Relaxed structures from a DFT study of gaseous ClF4; name: chlorine tetrafluoride

They can include metastable forms and fragments. An ion may have rearranged or come apart. Learned potentials proposed many of the starting structures.

The neutral form of ClF4 (1 Cl and 4 F atoms, doublet), relaxed in ωB97X-D3(BJ):
5
pbc="F F F"
Cl -0.163 0.019 0.111
F -0.431 -1.538 -0.462
F 0.512 1.529 0.407
F 0.858 -0.626 1.279
F -0.777 0.617 -1.335

The cation of ClF4 (1 Cl and 4 F atoms, charge +1, singlet), relaxed in ωB97X-D3(BJ):
5
pbc="F F F"
Cl -0.278 0.112 0.269
F -0.175 -1.235 -0.456
F 0.904 0.941 -0.251
F 0.686 -0.472 1.394
F -1.138 0.655 -0.956

The anion of ClF4 (1 Cl and 4 F atoms, charge -1, singlet), relaxed in ωB97X-D3(BJ):
5
pbc="F F F"
Cl 0 0 0
F 0.656 -1.623 -0.378
F -0.65 1.625 0.38
F -0.302 -0.516 1.688
F 0.296 0.513 -1.69
